Relaxed structures: ScAg3As2O8

In ScAg3As2O8, a fraction x of the As atoms was replaced by P. Every composition used one cell of 14 atoms with 2 of these sites, and the atoms and the lattice relaxed.

ScAg3As2O8 (C2/m), relaxed in rMS-RPBEl (VASP):
{"group": "C2/m", "cell": {"a": 9.227, "b": 5.784, "c": 7.602, "beta": 95.57}, "sites": [["Ag", "2a", 0, 0, 0], ["Ag", "4i", 0.1239, 0.5, 0.1388], ["As", "4i", 0.166, 0.5, 0.7073], ["O", "4i", 0.2194, 0, 0.4534], ["O", "4i", 0.2378, 0, 0.0856], ["O", "8j", 0.0491, 0.2646, 0.6975], ["Sc", "2c", 0, 0, 0.5]]}

ScAg3As2O8 (C2/m), relaxed in vdW-DF-cx (SIESTA):
{"group": "C2/m", "cell": {"a": 9.17, "b": 5.679, "c": 7.164, "beta": 93.57}, "sites": [["Ag", "2a", 0, 0, 0], ["Ag", "4i", 0.1721, 0.5, 0.1955], ["As", "4i", 0.1591, 0.5, 0.7063], ["O", "4i", 0.2291, 0, 0.48], ["O", "4i", 0.2361, 0, 0.0859], ["O", "8j", 0.0382, 0.2601, 0.7053], ["Sc", "2c", 0, 0, 0.5]]}

ScAg3AsPO8 (Cm), unstable to distortion according to a learned potential, relaxed in PBEsol (VASP) (doubtful: two programs disagree under PBEsol):
{"group": "Cm", "cell": {"a": 8.917, "b": 5.6, "c": 7.317, "beta": 96.71}, "sites": [["Ag", "2a", 0.0085, 0, 0.9985], ["Ag", "2a", 0.135, 0.5, 0.1597], ["Ag", "2a", 0.3789, 0, 0.8638], ["As", "2a", 0.1672, 0.5, 0.708], ["O", "2a", 0.2198, 0, 0.4305], ["O", "2a", 0.2443, 0, 0.0916], ["O", "2a", 0.2692, 0.5, 0.9228], ["O", "2a", 0.274, 0.5, 0.5327], ["O", "4b", 0.0468, 0.2581, 0.701], ["O", "4b", 0.4387, 0.2221, 0.3053], ["P", "2a", 0.3324, 0, 0.2884], ["Sc", "2a", 0.4998, 0.5, 0.4913]]}

ScAg3AsPO8 (Cm), unstable to distortion according to a learned potential, relaxed in r2SCAN (VASP) (doubtful: two programs disagree under PBEsol):
{"group": "Cm", "cell": {"a": 8.926, "b": 5.62, "c": 7.316, "beta": 96.18}, "sites": [["Ag", "2a", 0.0081, 0, 0.0005], ["Ag", "2a", 0.1524, 0.5, 0.1781], ["Ag", "2a", 0.3574, 0, 0.8412], ["As", "2a", 0.1649, 0.5, 0.7071], ["O", "2a", 0.2242, 0, 0.4347], ["O", "2a", 0.246, 0, 0.0972], ["O", "2a", 0.267, 0.5, 0.9167], ["O", "2a", 0.272, 0.5, 0.5324], ["O", "4b", 0.0474, 0.2592, 0.7001], ["O", "4b", 0.4392, 0.2207, 0.3055], ["P", "2a", 0.3346, 0, 0.2897], ["Sc", "2a", 0.0002, 0, 0.4913]]}

ScAg3AsPO8 (Cm), unstable to distortion according to a learned potential, relaxed in rMS-RPBEl (VASP):
{"group": "Cm", "cell": {"a": 9.034, "b": 5.679, "c": 7.622, "beta": 96.26}, "sites": [["Ag", "2a", 0.01, 0, 0.9976], ["Ag", "2a", 0.1279, 0.5, 0.148], ["Ag", "2a", 0.3796, 0, 0.8673], ["As", "2a", 0.168, 0.5, 0.7096], ["O", "2a", 0.2164, 0, 0.4212], ["O", "2a", 0.2486, 0, 0.0974], ["O", "2a", 0.2668, 0.5, 0.9178], ["O", "2a", 0.2788, 0.5, 0.5454], ["O", "4b", 0.0506, 0.2585, 0.6989], ["O", "4b", 0.4356, 0.2206, 0.3086], ["P", "2a", 0.3319, 0, 0.2887], ["Sc", "2a", 0.4997, 0.5, 0.4919]]}

ScAg3AsPO8 (Cm), unstable to distortion according to a learned potential, relaxed in vdW-DF-cx (SIESTA):
{"group": "Cm", "cell": {"a": 8.96, "b": 5.588, "c": 7.177, "beta": 94.52}, "sites": [["Ag", "2a", 0.0111, 0, 0.0075], ["Ag", "2a", 0.1674, 0.5, 0.1944], ["Ag", "2a", 0.3238, 0, 0.7963], ["As", "2a", 0.1617, 0.5, 0.7108], ["O", "2a", 0.2291, 0, 0.4465], ["O", "2a", 0.2517, 0, 0.0938], ["O", "2a", 0.2694, 0.5, 0.9207], ["O", "2a", 0.2695, 0.5, 0.5227], ["O", "4b", 0.0407, 0.2534, 0.7086], ["O", "4b", 0.4471, 0.2252, 0.304], ["P", "2a", 0.3399, 0, 0.2889], ["Sc", "2a", 0.0009, 0, 0.493]]}

ScAg3P2O8 (C2/m), unstable to distortion according to a learned potential, relaxed in PBEsol (VASP):
{"group": "C2/m", "cell": {"a": 8.789, "b": 5.474, "c": 7.355, "beta": 96.84}, "sites": [["Ag", "2a", 0, 0, 0], ["Ag", "4i", 0.126, 0.5, 0.1462], ["O", "4i", 0.2184, 0, 0.4289], ["O", "4i", 0.2406, 0, 0.089], ["O", "8j", 0.0632, 0.272, 0.697], ["P", "4i", 0.1701, 0.5, 0.7145], ["Sc", "2c", 0, 0, 0.5]]}

ScAg3P2O8 (C2/m), unstable to distortion according to a learned potential, relaxed in r2SCAN (VASP):
{"group": "C2/m", "cell": {"a": 8.804, "b": 5.483, "c": 7.381, "beta": 96.65}, "sites": [["Ag", "2a", 0, 0, 0], ["Ag", "4i", 0.137, 0.5, 0.1566], ["O", "4i", 0.2211, 0, 0.431], ["O", "4i", 0.2418, 0, 0.0946], ["O", "8j", 0.0636, 0.2733, 0.6961], ["P", "4i", 0.1691, 0.5, 0.7125], ["Sc", "2c", 0, 0, 0.5]]}

ScAg3P2O8 (C2/m), unstable to distortion according to a learned potential, relaxed in rMS-RPBEl (VASP):
{"group": "C2/m", "cell": {"a": 8.906, "b": 5.552, "c": 7.622, "beta": 96.65}, "sites": [["Ag", "2a", 0, 0, 0], ["Ag", "4i", 0.1238, 0.5, 0.1415], ["O", "4i", 0.2146, 0, 0.4203], ["O", "4i", 0.2434, 0, 0.094], ["O", "8j", 0.067, 0.2736, 0.6939], ["P", "4i", 0.1713, 0.5, 0.7141], ["Sc", "2c", 0, 0, 0.5]]}

ScAg3P2O8 (C2/m), unstable to distortion according to a learned potential, relaxed in vdW-DF-cx (SIESTA):
{"group": "C2/m", "cell": {"a": 8.859, "b": 5.47, "c": 7.161, "beta": 95.76}, "sites": [["Ag", "2a", 0, 0, 0], ["Ag", "4i", 0.1648, 0.5, 0.1976], ["O", "4i", 0.2261, 0, 0.4423], ["O", "4i", 0.243, 0, 0.087], ["O", "8j", 0.0583, 0.2691, 0.7003], ["P", "4i", 0.1657, 0.5, 0.7156], ["Sc", "2c", 0, 0, 0.5]]}
